Relaxed structures: P4/mmm Sr2Nb5O9(001) on P6/mmm ThIr5(10-10)

4 cells of Sr2Nb5O9(001) on 3 of ThIr5(10-10), with [100] along [0001]; the film is strained by +4.7% and −4.3% in the plane and +0.1% along its normal. The learned potential PET-MAD placed the film on the substrate, for up to three pairs of terminations. DFT then relaxed up to 6 Å on each side of the interface, with the rest of the substrate held and the rest of the film rigid, and the same atoms of each slab alone.

The interface (45 Ir, 20 Nb, 36 O, 8 Sr and 9 Th atoms), relaxed in r2SCAN+rVV10:
118
Lattice="4.3327 0 0 0 15.8432 0 0 0 38.4" pbc="T T F"
Ir 0 5.269 7.115
Ir 0 10.55 7.115
Ir 0 15.831 7.115
Ir 2.167 1.244 7.598
Ir 2.167 4.019 7.595
Ir 2.167 6.525 7.598
Ir 2.167 9.3 7.595
Ir 2.167 11.806 7.598
Ir 2.167 14.581 7.595
Ir 0 2.629 7.763
Ir 0 7.91 7.763
Ir 0 13.191 7.763
Ir 2.167 2.639 9.748
Ir 2.167 7.92 9.748
Ir 2.167 13.201 9.748
Th 4.313 5.274 9.915
Th 4.313 10.555 9.915
Th 4.313 15.836 9.915
Ir 0.002 2.637 11.263
Ir 0.002 7.918 11.263
Ir 0.002 13.199 11.263
Ir 2.166 1.32 12.059
Ir 2.166 3.961 12.059
Ir 2.166 6.601 12.059
Ir 2.166 9.242 12.059
Ir 2.166 11.882 12.059
Ir 2.166 14.523 12.059
Ir 0 0 12.821
Ir 0 5.281 12.821
Ir 0 10.562 12.821
Th 4.328 7.874 14.247
Ir 2.166 10.677 14.316
Th 4.33 13.2 14.303
Ir 2.165 0.063 14.392
Th 4.33 2.613 14.376
Ir 2.165 5.22 14.409
Ir 4.332 5.251 15.86
Ir 4.331 10.468 15.904
Ir 4.331 15.804 15.868
Ir 2.164 9.053 16.295
Ir 2.164 14.396 16.542
Ir 2.164 11.751 16.632
Ir 2.164 3.863 16.763
Ir 2.164 6.5 16.782
Ir 2.164 1.202 16.863
Ir 4.33 7.964 17.403
Ir 4.33 13.085 17.471
Ir 4.331 2.59 17.634
Th 4.332 5.313 18.732
Ir 2.163 8.309 18.788
Th 4.327 15.743 18.762
Th 4.321 10.577 18.948
Ir 2.162 13.066 18.857
Ir 2.166 2.582 19.137
Nb 2.166 8.555 21.087
Nb 2.163 12.621 21.129
O 2.217 2.66 21.231
O 0.014 0.548 21.321
O 0.014 4.746 21.307
Nb 2.159 0.661 21.37
Nb 2.163 4.646 21.377
O 0.018 8.681 21.402
O 2.207 10.588 21.371
O 0.018 12.501 21.431
O 2.221 6.633 21.532
O 2.236 14.533 21.585
Nb 2.186 2.656 23.331
Nb 0.038 0.667 23.433
O 0.014 2.659 23.39
Nb 0.036 4.654 23.421
O 0.012 10.584 23.433
O 0.013 6.639 23.486
Nb 0.034 8.618 23.488
Nb 2.181 10.582 23.451
Nb 0.035 12.549 23.51
O 0.013 14.527 23.523
Nb 2.175 6.642 23.55
Nb 2.174 14.524 23.585
Nb 2.173 0.683 25.439
Nb 2.173 4.64 25.425
O 2.191 2.661 25.503
Nb 2.176 8.607 25.46
Nb 2.176 12.551 25.472
O 0.011 0.705 25.609
O 0.011 4.617 25.597
O 2.197 10.578 25.63
O 2.198 6.627 25.697
O 0.013 8.618 25.654
O 0.013 12.536 25.671
O 2.2 14.538 25.723
Sr 0.073 2.653 27.343
Sr 0.073 6.614 27.343
Sr 0.073 10.574 27.343
Sr 0.073 14.535 27.343
O 2.117 0.686 27.575
O 2.117 4.647 27.575
O 2.117 8.608 27.575
O 2.117 12.569 27.575
O 0.03 0.683 29.483
Nb 2.304 0.683 29.508
O 2.317 2.664 29.529
O 0.03 4.644 29.483
Nb 2.304 4.644 29.508
O 2.317 6.624 29.529
O 0.03 8.605 29.483
Nb 2.304 8.604 29.508
O 2.317 10.585 29.529
O 0.03 12.565 29.483
Nb 2.304 12.565 29.508
O 2.317 14.546 29.529
Sr 0.321 2.664 31.163
Sr 0.321 6.624 31.163
Sr 0.321 10.585 31.163
Sr 0.321 14.546 31.163
O 1.92 0.683 31.442
O 1.92 4.644 31.442
O 1.92 8.604 31.442
O 1.92 12.565 31.442

The strained slab of P4/mmm Sr2Nb5O9(001) alone (20 Nb, 36 O and 8 Sr atoms), relaxed in r2SCAN+rVV10:
64
Lattice="4.3327 0 0 0 15.8432 0 0 0 24" pbc="T T F"
O 0.002 0.75 7.041
O 2.174 2.729 6.99
O 0.002 4.709 7.041
O 2.174 6.69 6.99
O 0.002 8.67 7.041
O 2.173 10.65 6.99
O 0.002 12.63 7.041
O 2.173 14.611 6.99
Nb 2.157 0.749 7.118
Nb 2.156 4.71 7.118
Nb 2.159 8.67 7.119
Nb 2.16 12.631 7.118
Nb 0.017 0.749 9.055
Nb 2.169 2.728 9.074
Nb 0.016 4.709 9.056
Nb 2.169 6.689 9.074
Nb 0.015 8.67 9.055
Nb 2.169 10.65 9.074
Nb 0.015 12.631 9.055
Nb 2.169 14.61 9.074
O 4.332 2.729 9.18
O 4.332 6.69 9.181
O 4.332 10.651 9.18
O 4.332 14.611 9.181
Nb 2.155 0.749 11.085
Nb 2.155 4.71 11.085
Nb 2.155 8.671 11.085
Nb 2.155 12.632 11.085
O 2.171 2.73 11.232
O 2.171 6.69 11.232
O 2.171 10.651 11.232
O 2.171 14.612 11.232
O 4.327 0.748 11.265
O 4.327 4.709 11.266
O 4.327 8.67 11.266
O 4.327 12.63 11.265
Sr 0.06 2.723 12.951
Sr 0.06 6.684 12.951
Sr 0.06 10.645 12.951
Sr 0.06 14.606 12.951
O 2.105 0.757 13.182
O 2.105 4.718 13.182
O 2.105 8.678 13.182
O 2.105 12.639 13.182
O 0.017 0.754 15.091
Nb 2.291 0.753 15.116
O 2.305 2.734 15.137
O 0.017 4.714 15.091
Nb 2.291 4.714 15.116
O 2.305 6.695 15.137
O 0.017 8.675 15.091
Nb 2.291 8.675 15.116
O 2.305 10.656 15.137
O 0.017 12.636 15.091
Nb 2.291 12.636 15.116
O 2.305 14.616 15.137
Sr 0.309 2.734 16.771
Sr 0.309 6.695 16.771
Sr 0.309 10.656 16.771
Sr 0.309 14.617 16.771
O 1.908 0.753 17.05
O 1.908 4.714 17.05
O 1.908 8.675 17.05
O 1.908 12.636 17.05

The interface (45 Ir, 20 Nb, 36 O, 8 Sr and 9 Th atoms), relaxed in r2SCAN+rVV10:
118
Lattice="4.3327 0 0 0 15.8432 0 0 0 38.4" pbc="T T F"
Ir 2.163 0.151 7.089
Ir 2.163 5.432 7.089
Ir 2.163 10.713 7.089
Th 4.295 2.402 7.339
Th 4.295 7.683 7.339
Th 4.295 12.964 7.339
Ir 4.33 5.081 8.508
Ir 4.33 10.362 8.508
Ir 4.33 15.643 8.508
Ir 2.158 3.677 9.114
Ir 2.158 8.958 9.114
Ir 2.158 14.239 9.114
Ir 2.157 1.017 9.549
Ir 2.157 6.298 9.549
Ir 2.157 11.579 9.549
Ir 4.33 2.53 10.175
Ir 4.33 7.811 10.175
Ir 4.33 13.092 10.175
Ir 2.159 2.683 11.6
Ir 2.159 7.964 11.6
Ir 2.159 13.245 11.6
Th 4.276 5.22 11.688
Th 4.276 10.5 11.688
Th 4.276 15.782 11.688
Ir 0 2.64 13.139
Ir 0 7.922 13.139
Ir 0 13.203 13.139
Ir 2.166 1.32 13.902
Ir 2.166 3.961 13.902
Ir 2.166 6.601 13.902
Ir 2.166 9.242 13.902
Ir 2.166 11.882 13.902
Ir 2.166 14.523 13.902
Ir 4.331 5.281 14.724
Ir 0.008 10.557 14.83
Ir 0.008 15.837 14.823
Th 0.049 2.709 16.085
Th 0.043 7.855 16.09
Th 0.006 13.204 16.097
Ir 2.184 0.044 16.196
Ir 2.184 5.287 16.229
Ir 2.184 10.543 16.198
Ir 4.121 5.257 18.125
Ir 1.956 1.321 18.328
Ir 1.957 9.2 18.325
Ir 1.968 11.91 18.354
Ir 1.971 14.457 18.355
Ir 1.992 3.914 18.51
Ir 1.991 6.608 18.516
Ir 4.117 10.52 18.698
Ir 4.119 15.841 18.703
Ir 4.111 2.584 18.926
Ir 4.109 7.934 18.924
Ir 4.15 13.178 18.993
Nb 1.33 3.271 20.934
Nb 1.34 7.209 20.933
Nb 0.765 11.188 20.906
Nb 0.762 15.136 20.91
O 1.174 1.255 21.486
O 3.305 3.258 21.513
O 1.11 5.242 21.48
O 3.307 7.222 21.514
O 1.174 9.224 21.488
O 3.241 11.229 21.548
O 1.091 13.16 21.522
O 3.238 15.092 21.547
Nb 1.139 1.256 23.465
O 3.306 1.269 23.473
Nb 3.321 3.253 23.529
Nb 1.138 5.238 23.482
O 3.304 5.239 23.48
Nb 3.319 7.224 23.533
Nb 1.139 9.219 23.467
O 3.306 9.207 23.474
Nb 1.136 13.16 23.487
O 3.296 13.16 23.518
Nb 3.362 11.184 23.582
Nb 3.362 15.136 23.583
Nb 1.137 3.256 25.48
Nb 1.137 7.221 25.48
Nb 1.135 11.179 25.499
Nb 1.135 15.14 25.5
O 1.174 1.278 25.679
O 3.312 3.254 25.7
O 1.156 5.238 25.677
O 3.312 7.219 25.701
O 1.173 9.199 25.68
O 3.317 11.177 25.73
O 1.183 13.16 25.7
O 3.317 15.14 25.73
Sr 3.37 1.271 27.398
Sr 3.37 5.231 27.398
Sr 3.37 9.192 27.398
Sr 3.37 13.153 27.398
O 1.082 3.265 27.63
O 1.082 7.226 27.63
O 1.082 11.187 27.63
O 1.082 15.147 27.63
O 3.327 3.262 29.538
O 3.327 7.223 29.538
O 3.327 11.183 29.538
O 3.327 15.144 29.538
O 1.282 1.281 29.584
Nb 1.268 3.261 29.563
O 1.282 5.242 29.584
Nb 1.268 7.222 29.563
O 1.282 9.203 29.584
Nb 1.268 11.183 29.563
O 1.282 13.164 29.584
Nb 1.268 15.144 29.563
Sr 3.618 1.282 31.219
Sr 3.618 5.242 31.219
Sr 3.618 9.203 31.219
Sr 3.618 13.164 31.219
O 0.885 3.261 31.497
O 0.885 7.222 31.497
O 0.885 11.183 31.497
O 0.885 15.144 31.497

The interface (45 Ir, 20 Nb, 36 O, 8 Sr and 9 Th atoms), relaxed in r2SCAN+rVV10:
118
Lattice="4.3327 0 0 0 15.8432 0 0 0 38.4" pbc="T T F"
Ir 2.163 0.151 6.871
Ir 2.163 5.432 6.871
Ir 2.163 10.713 6.871
Th 4.295 2.402 7.122
Th 4.295 7.683 7.122
Th 4.295 12.964 7.122
Ir 4.33 5.081 8.291
Ir 4.33 10.362 8.291
Ir 4.33 15.643 8.291
Ir 2.158 3.677 8.896
Ir 2.158 8.958 8.896
Ir 2.158 14.239 8.896
Ir 2.157 1.017 9.332
Ir 2.157 6.298 9.332
Ir 2.157 11.579 9.332
Ir 4.33 2.53 9.957
Ir 4.33 7.811 9.957
Ir 4.33 13.092 9.957
Ir 2.159 2.683 11.382
Ir 2.159 7.964 11.382
Ir 2.159 13.245 11.382
Th 4.276 5.22 11.47
Th 4.276 10.5 11.47
Th 4.276 15.782 11.47
Ir 0 2.64 12.922
Ir 0 7.922 12.922
Ir 0 13.203 12.922
Ir 2.166 1.32 13.684
Ir 2.166 3.961 13.684
Ir 2.166 6.601 13.684
Ir 2.166 9.242 13.684
Ir 2.166 11.882 13.684
Ir 2.166 14.523 13.684
Ir 0.036 5.276 14.541
Ir 0.027 10.552 14.545
Ir 0.03 15.841 14.545
Th 4.159 2.642 15.853
Th 4.148 7.91 15.857
Th 4.114 13.202 15.851
Ir 2.227 0.024 16.002
Ir 2.239 5.291 16.002
Ir 2.22 10.546 15.997
Ir 1.479 11.916 18.047
Ir 1.482 14.467 18.046
Ir 1.477 1.34 18.105
Ir 1.468 3.922 18.066
Ir 1.461 6.624 18.072
Ir 1.455 9.196 18.094
Ir 3.646 10.547 18.3
Ir 3.665 15.829 18.315
Ir 3.632 5.272 18.351
Ir 3.632 2.63 18.683
Ir 3.602 7.915 18.724
Ir 3.656 13.184 18.687
Sr 1.746 10.879 21.003
Sr 2.184 15.011 21.049
Sr 1.337 3.051 21.211
Sr 0.93 7.013 21.219
O 3.331 1.418 21.639
O 3.926 4.889 21.622
O 3.269 12.795 21.65
O 3.944 9.409 21.652
O 3.735 7.083 23.27
O 3.484 15.007 23.297
Nb 3.746 1.121 23.432
Nb 3.478 5.066 23.424
Nb 3.505 9.06 23.426
Nb 3.745 12.976 23.435
O 1.3 1.149 23.5
O 1.589 5.102 23.489
O 1.615 9.021 23.484
O 1.286 13.014 23.557
O 3.627 3.128 23.761
O 3.568 11.048 23.821
O 3.447 1.033 25.379
O 3.768 5.261 25.372
O 3.801 8.93 25.377
O 3.447 13.194 25.387
Sr 1.444 3.108 25.481
Sr 1.338 7.079 25.505
Sr 1.451 11.045 25.47
Sr 1.564 14.981 25.491
O 1.444 1.15 27.3
O 3.609 3.13 27.3
O 1.444 5.11 27.3
O 3.609 7.091 27.3
O 1.444 9.071 27.3
O 3.609 11.052 27.3
O 1.444 13.032 27.3
O 3.609 15.013 27.3
Nb 3.615 1.15 27.448
Nb 3.615 5.111 27.448
Nb 3.615 9.072 27.448
Nb 3.615 13.032 27.448
O 1.449 3.13 29.363
O 1.449 7.091 29.363
O 1.449 11.052 29.363
O 1.449 15.012 29.363
Nb 1.441 1.149 29.506
Nb 3.612 3.128 29.475
Nb 1.441 5.11 29.506
Nb 3.612 7.089 29.475
Nb 1.441 9.071 29.506
Nb 3.612 11.05 29.475
Nb 1.441 13.032 29.506
Nb 3.612 15.01 29.475
Nb 3.625 1.157 31.441
Nb 3.625 5.118 31.441
Nb 3.625 9.079 31.441
Nb 3.625 13.04 31.441
O 1.438 1.153 31.526
O 1.438 5.113 31.526
O 1.438 9.074 31.526
O 1.438 13.035 31.526
O 3.599 3.136 31.593
O 3.599 7.097 31.593
O 3.599 11.057 31.593
O 3.599 15.018 31.593

The strained slab of P4/mmm Sr2Nb5O9(001) alone (20 Nb, 36 O and 8 Sr atoms), relaxed in r2SCAN+rVV10:
64
Lattice="4.3327 0 0 0 15.8432 0 0 0 24" pbc="T T F"
O 3.355 1.137 6.964
O 3.357 5.094 6.964
O 3.355 9.058 6.964
O 3.355 13.017 6.964
Sr 1.725 3.116 7.236
Sr 1.725 7.076 7.237
Sr 1.724 11.036 7.236
Sr 1.724 14.998 7.237
O 3.736 3.115 8.848
O 3.737 7.076 8.844
O 3.734 11.037 8.846
O 3.736 14.998 8.844
O 1.437 1.135 8.908
Nb 3.749 1.135 8.88
O 1.438 5.096 8.908
Nb 3.749 5.096 8.88
O 1.437 9.058 8.907
Nb 3.748 9.056 8.88
O 1.436 13.018 8.907
Nb 3.749 13.017 8.88
O 3.536 1.133 10.809
O 3.538 5.097 10.809
O 3.537 9.055 10.809
O 3.535 13.018 10.809
Sr 1.5 3.114 11.08
Sr 1.496 7.075 11.082
Sr 1.502 11.035 11.08
Sr 1.502 14.996 11.081
O 1.43 1.134 12.761
O 3.596 3.115 12.762
O 1.43 5.095 12.761
O 3.596 7.075 12.762
O 1.43 9.055 12.761
O 3.596 11.036 12.762
O 1.43 13.016 12.761
O 3.596 14.997 12.762
Nb 3.602 1.135 12.909
Nb 3.602 5.095 12.909
Nb 3.602 9.056 12.909
Nb 3.602 13.017 12.909
O 1.436 3.114 14.825
O 1.436 7.075 14.825
O 1.436 11.036 14.825
O 1.436 14.997 14.825
Nb 3.599 3.112 14.937
Nb 3.599 7.073 14.937
Nb 3.599 11.034 14.937
Nb 3.599 14.995 14.937
Nb 1.427 1.134 14.968
Nb 1.427 5.094 14.968
Nb 1.427 9.055 14.968
Nb 1.427 13.016 14.968
Nb 3.612 1.142 16.902
Nb 3.612 5.103 16.902
Nb 3.612 9.063 16.902
Nb 3.612 13.024 16.902
O 1.424 1.137 16.988
O 1.424 5.098 16.988
O 1.424 9.058 16.988
O 1.424 13.019 16.988
O 3.585 3.12 17.055
O 3.585 7.081 17.055
O 3.585 11.042 17.055
O 3.585 15.003 17.055
